Relaxed structures: Pnma SrY2O4(101) on F-43m AlP(110)

2 cells of SrY2O4(101) on 5 of AlP(110), with [010] along [1-1-2]; the film is strained by +3.8% and −4.0% in the plane and +0.4% along its normal. The learned potential PET-MAD placed the film on the substrate, for up to three pairs of terminations. DFT then relaxed up to 6 Å on each side of the interface, with the rest of the substrate held and the rest of the film rigid, and the same atoms of each slab alone.

The interface (50 Al, 96 O, 50 P, 24 Sr and 48 Y atoms), relaxed in r2SCAN+rVV10:
268
Lattice="3.8633 5.4636 0 -11.59 10.9272 0 0 0 56" pbc="T T F"
P -0.005 1.223 6.854
P -3.868 6.686 6.854
P -0.005 6.686 6.854
P -7.732 12.15 6.854
P -3.868 12.15 6.854
Al -1.936 2.326 7.462
Al -5.799 7.79 7.462
Al -1.936 7.79 7.462
Al -9.663 13.253 7.462
Al -5.799 13.253 7.462
Al -0.001 0.003 8.876
Al -3.864 5.466 8.876
Al -0.001 5.466 8.876
Al -7.728 10.93 8.876
Al -3.864 10.93 8.876
P -1.934 4.099 8.971
P 1.93 4.099 8.971
P -9.66 9.562 8.971
P -5.797 9.562 8.971
P -1.934 9.562 8.971
P 0 1.342 10.869
Al -1.93 2.717 10.908
P -3.863 6.806 10.869
P 0 6.806 10.869
Al -5.794 8.181 10.908
Al -1.93 8.181 10.908
P -7.727 12.269 10.869
P -3.863 12.269 10.869
Al -9.657 13.644 10.908
Al -5.794 13.644 10.908
Al 0 0 12.816
P -1.932 4.098 12.816
P 1.932 4.098 12.816
Al -3.863 5.464 12.816
Al 0 5.464 12.816
P -9.658 9.561 12.816
P -5.795 9.561 12.816
P -1.932 9.561 12.816
Al -7.727 10.927 12.816
Al -3.863 10.927 12.816
P 0 1.366 14.748
Al -1.932 2.732 14.748
Al 1.932 2.732 14.748
P -3.863 6.83 14.748
P 0 6.83 14.748
Al -5.795 8.195 14.748
Al -1.932 8.195 14.748
P -7.727 12.293 14.748
P -3.863 12.293 14.748
Al -5.795 13.659 14.748
Al 0 0 16.679
P -1.932 4.098 16.679
P 1.932 4.098 16.679
Al -3.863 5.464 16.679
Al 0 5.464 16.679
P -9.658 9.561 16.679
P -5.795 9.561 16.679
P -1.932 9.561 16.679
Al -7.727 10.927 16.679
Al -3.863 10.927 16.679
P 0 1.366 18.611
Al -1.932 2.732 18.611
Al 1.932 2.732 18.611
P -3.863 6.83 18.611
P 0 6.83 18.611
Al -5.795 8.195 18.611
Al -1.932 8.195 18.611
P -7.727 12.293 18.611
P -3.863 12.293 18.611
Al -5.795 13.659 18.611
P 1.918 4.112 20.513
Al -0.026 5.483 20.541
P -9.659 9.544 20.496
Al -7.706 10.874 20.503
Al -7.731 16.377 20.467
P -1.954 4.102 20.591
Al -3.884 5.483 20.58
P -5.76 9.54 20.578
P -1.921 9.517 20.611
Al -3.823 10.923 20.569
P -0.064 1.489 22.333
Al -5.763 13.531 22.341
P -7.725 12.245 22.415
Al -9.633 13.617 22.395
P -0.026 6.872 22.495
P -3.782 12.27 22.529
Al -2 2.835 22.629
P -3.879 6.788 22.558
Al -5.748 8.239 22.593
Al -1.993 8.204 22.64
Al -7.782 15.991 23.575
Al -0.081 5.097 23.979
P -9.722 9.473 24.145
P 1.923 4.013 24.34
Al -7.768 10.798 24.275
Al -3.874 5.44 24.535
Al -3.684 10.91 24.504
P -5.71 9.569 24.56
P -1.951 4.011 24.723
P -1.89 9.375 24.7
O -4.065 6.455 25.948
O -8.102 11.358 25.915
O -3.525 11.759 26.043
Y -8.463 13.52 26.596
Y -10.371 10.7 26.691
Sr -7.7 8.643 26.83
O -6.213 13.853 26.91
Sr -5.81 11.528 26.972
Y -3.503 8.133 27.189
O 1.133 1.858 27.284
Y -5.593 5.581 27.338
O 3.085 4.628 27.416
O -1.805 7.235 28.076
O -3.822 4.513 28.239
Y -1.667 5.072 28.447
Y 0.303 7.832 28.489
O -7.971 12.866 28.632
O -4.952 7.211 28.668
O -3.038 9.8 28.723
O -9.707 10.353 28.663
O -6.422 9.992 28.765
O -4.382 12.7 28.821
O -1.425 2.947 29.068
O 0.483 5.671 29.053
Sr -0.397 0.686 29.199
Sr 1.518 3.383 29.15
Y -6.278 13.885 29.491
Y -8.162 11.153 29.853
Y -6.578 8.142 30.091
Y -4.612 10.856 30.083
Sr -4.696 5.083 30.611
O -2.034 5.428 30.611
Sr -2.792 7.844 30.572
O -0.102 8.144 30.634
O -7.953 14.865 30.813
O -9.915 12.146 30.892
O -6.351 11.989 31.043
O -8.311 9.215 31.079
Y -1.686 3.249 31.337
Y 0.238 5.973 31.324
O -3.056 11.824 31.345
O -5.023 9.118 31.367
O 2.353 6.57 31.646
O 0.422 3.834 31.651
Y -11.163 10.957 32.293
Y -9.231 13.689 32.293
O -4.149 6.627 32.554
O -2.217 9.359 32.554
Sr -7.146 10.424 32.931
Sr -5.214 13.155 32.931
O -2.394 3.574 33.448
O -0.463 6.306 33.448
Y -6.221 5.997 33.454
Y -4.289 8.729 33.454
O 0.834 1.747 33.745
O 2.765 4.479 33.745
O -9.706 9.983 33.73
O -7.774 12.715 33.73
Y -2.648 5.733 34.019
O -6.473 8.155 34.027
Y -0.716 8.465 34.019
O -4.541 10.887 34.027
Sr 0.208 4.038 34.541
Sr 2.139 6.77 34.541
O -4.719 5.104 34.917
O -2.788 7.835 34.917
Y -9.298 11.699 35.182
Y -7.366 14.431 35.182
O -7.402 10.652 35.801
O -5.471 13.384 35.801
O -1.766 5.265 36.025
O 0.165 7.997 36.025
Y -7.205 8.5 36.137
Y -5.273 11.232 36.137
O -0.436 2.461 36.461
O 1.496 5.192 36.461
O -10.527 10.523 36.712
O -8.595 13.255 36.712
Sr -4.205 6.687 36.841
O -4.969 9.046 36.776
Sr -2.273 9.419 36.841
O -3.038 11.778 36.776
Y -2.269 3.6 37.343
Y -0.337 6.332 37.343
Y -0.635 0.615 37.824
Y 1.296 3.347 37.824
Sr -8.357 11.183 38.328
Sr -6.426 13.915 38.328
O -7.593 8.823 38.394
O -5.661 11.555 38.394
O -3.968 4.614 38.456
O -2.037 7.346 38.456
O -0.535 4.484 38.707
O 1.397 7.216 38.707
Y -5.357 9.371 39.032
Y -3.425 12.103 39.032
O 0.796 1.679 39.142
O 2.728 4.411 39.142
O -5.158 7.217 39.365
O -3.226 9.948 39.365
Y -3.264 6.17 39.987
Y -1.332 8.901 39.987
O -9.772 10.035 40.248
O -7.84 12.767 40.248
Sr -1.179 2.904 40.626
Sr 0.753 5.636 40.626
O -6.086 9.714 41.143
Y -9.912 12.137 41.149
O -4.154 12.445 41.143
Y -7.981 14.868 41.149
O -4.789 5.155 41.44
O -1.807 5.196 41.425
O -2.857 7.887 41.44
O 0.124 7.928 41.425
O -0.505 0.636 41.722
O 1.426 3.367 41.722
Y -8.27 9.141 41.713
Y -6.339 11.873 41.713
Sr -5.415 7.446 42.235
Sr -3.483 10.177 42.235
O -8.411 11.243 42.612
O -6.479 13.975 42.612
Y -3.331 4.18 42.877
Y -1.399 6.912 42.877
O -1.435 3.133 43.495
O 0.497 5.865 43.495
O -7.402 8.646 43.677
O -5.47 11.378 43.677
Y 0.668 3.735 43.851
Y 2.6 6.467 43.851
O -6.136 5.864 44.131
O -4.204 8.595 44.131
O -2.68 5.742 44.394
O -0.748 8.474 44.394
O 1 1.551 44.523
O 2.931 4.283 44.523
Sr -9.768 10.095 44.48
Sr -7.836 12.827 44.48
Y -6.034 9.744 45.025
Y -4.103 12.476 45.025
Y -4.429 6.738 45.483
Y -2.497 9.47 45.483
O -7.79 10.813 45.907
O -5.858 13.545 45.907
Sr -2.561 3.545 46.212
O 0.446 4 46.167
Sr -0.629 6.277 46.212
O 2.378 6.732 46.167
O -6.307 7.93 46.434
O -4.375 10.662 46.434
Y 0.74 1.804 46.666
Y 2.672 4.535 46.666
O -4.932 5.05 46.734
O -3 7.782 46.734
O -10.717 10.61 47.219
O -8.785 13.342 47.219
Y -8.765 9.493 47.606
Y -6.834 12.225 47.606
O -2.192 5.204 47.978
O -0.26 7.936 47.978
Sr -4.98 9.116 48.399
Sr -3.048 11.848 48.399
O -7.058 10.346 48.602
O -5.126 13.078 48.602
Y -4.276 4.599 48.715
Y -2.345 7.331 48.715
O -4.5 6.794 49.182
O -2.569 9.526 49.182

The strained slab of Pnma SrY2O4(101) alone (96 O, 24 Sr and 48 Y atoms), relaxed in r2SCAN+rVV10:
168
Lattice="3.8633 5.4636 0 -11.59 10.9272 0 0 0 38.4" pbc="T T F"
O -8.063 11.097 7.606
O -6.13 13.83 7.605
Y -10.212 10.556 8.08
Y -8.28 13.288 8.081
O -5.502 7.536 8.181
O -3.571 10.269 8.182
Sr -7.573 8.772 8.405
Sr -5.642 11.505 8.406
O 1.236 1.75 8.817
O 3.167 4.481 8.818
Y -5.729 5.658 9.182
Y -3.797 8.39 9.182
O -3.779 4.538 9.553
O -1.847 7.271 9.553
O -9.535 10.091 10.047
O -7.599 12.82 10.044
Y -1.712 5.152 10.11
Y 0.221 7.882 10.109
O -6.239 9.949 10.342
O -4.307 12.682 10.342
Sr -0.354 0.674 10.601
O -1.424 2.957 10.611
Sr 1.572 3.408 10.599
O 0.505 5.689 10.611
O -4.773 7.068 10.871
O -2.842 9.8 10.872
Y -8.125 11.147 11.302
Y -6.193 13.879 11.303
Y -6.521 8.143 11.762
Y -4.59 10.875 11.762
O -1.986 5.402 12.247
O -0.053 8.134 12.246
Sr -4.726 5.057 12.304
Sr -2.794 7.789 12.304
O -9.872 12.138 12.389
O -7.94 14.87 12.389
O -8.346 9.285 12.647
O -6.415 12.017 12.647
Y -1.652 3.227 12.929
Y 0.28 5.959 12.929
O -5.146 9.235 13.098
O -3.215 11.966 13.099
O 0.453 3.825 13.255
O 2.385 6.556 13.255
Y -11.155 10.966 13.91
Y -9.223 13.698 13.91
O -4.141 6.637 14.171
O -2.209 9.368 14.171
Sr -7.138 10.433 14.549
Sr -5.206 13.165 14.549
O -2.386 3.583 15.065
Y -6.213 6.006 15.071
O -0.454 6.315 15.065
Y -4.281 8.738 15.071
O -9.698 9.993 15.347
O -7.766 12.725 15.347
O 0.842 1.756 15.362
O 2.774 4.488 15.362
Y -2.639 5.742 15.636
O -6.464 8.164 15.645
Y -0.708 8.474 15.636
O -4.533 10.896 15.645
Sr 0.216 4.047 16.158
Sr 2.148 6.779 16.158
O -4.711 5.113 16.535
O -2.779 7.845 16.535
Y -9.289 11.709 16.799
Y -7.358 14.441 16.799
O -7.394 10.662 17.418
O -5.462 13.393 17.418
O -1.758 5.275 17.642
O 0.174 8.006 17.642
Y -7.196 8.51 17.754
Y -5.265 11.242 17.754
O -0.428 2.47 18.078
O 1.504 5.202 18.078
O -10.518 10.533 18.329
O -8.587 13.264 18.329
O -4.961 9.055 18.393
O -3.029 11.787 18.393
Sr -4.197 6.696 18.458
Sr -2.265 9.428 18.458
Y -2.261 3.609 18.96
Y -0.329 6.341 18.96
Y -0.627 0.625 19.442
Y 1.305 3.357 19.442
Sr -8.349 11.193 19.945
Sr -6.418 13.925 19.945
O -7.585 8.833 20.011
O -5.653 11.565 20.011
O -3.96 4.624 20.073
O -2.028 7.356 20.073
O -0.527 4.493 20.325
O 1.405 7.225 20.325
Y -5.349 9.381 20.649
Y -3.417 12.113 20.649
O 0.804 1.689 20.76
O 2.736 4.421 20.76
O -5.15 7.226 20.982
O -3.218 9.958 20.982
Y -3.256 6.179 21.604
Y -1.324 8.911 21.604
O -9.764 10.045 21.865
O -7.832 12.776 21.865
Sr -1.171 2.914 22.243
Sr 0.761 5.646 22.243
O -6.077 9.723 22.76
Y -9.904 12.146 22.766
O -4.146 12.455 22.76
Y -7.972 14.878 22.766
O -1.799 5.205 23.042
O 0.133 7.937 23.042
O -4.781 5.164 23.057
O -2.849 7.896 23.057
O -0.497 0.645 23.339
O 1.435 3.377 23.339
Y -8.262 9.15 23.33
Y -6.33 11.882 23.33
Sr -5.407 7.455 23.853
Sr -3.475 10.187 23.853
O -8.402 11.253 24.229
O -6.471 13.985 24.229
Y -3.322 4.189 24.494
Y -1.391 6.921 24.494
O -1.427 3.142 25.113
O 0.505 5.874 25.113
O -7.394 8.655 25.294
O -5.462 11.387 25.294
Y 0.676 3.744 25.468
Y 2.608 6.476 25.468
O -6.128 5.873 25.748
O -4.196 8.605 25.748
O -2.672 5.752 26.012
O -0.74 8.483 26.012
O 1.008 1.561 26.14
O 2.94 4.293 26.14
Sr -9.759 10.105 26.097
Sr -7.828 12.837 26.097
Y -6.026 9.753 26.642
Y -4.094 12.485 26.642
Y -4.42 6.748 27.1
Y -2.489 9.48 27.1
O -7.781 10.823 27.524
O -5.85 13.555 27.524
Sr -2.553 3.554 27.83
O 0.455 4.009 27.784
Sr -0.621 6.286 27.83
O 2.386 6.741 27.784
O -6.299 7.939 28.051
O -4.367 10.671 28.051
Y 0.749 1.813 28.283
Y 2.68 4.545 28.283
O -4.923 5.059 28.351
O -2.991 7.791 28.351
O -10.709 10.62 28.836
O -8.777 13.352 28.836
Y -8.757 9.503 29.224
Y -6.825 12.235 29.224
O -2.183 5.214 29.595
O -0.252 7.946 29.595
Sr -4.972 9.126 30.016
Sr -3.04 11.858 30.016
O -7.05 10.356 30.219
O -5.118 13.087 30.219
Y -4.268 4.609 30.332
Y -2.336 7.34 30.332
O -4.492 6.803 30.799
O -2.56 9.535 30.799
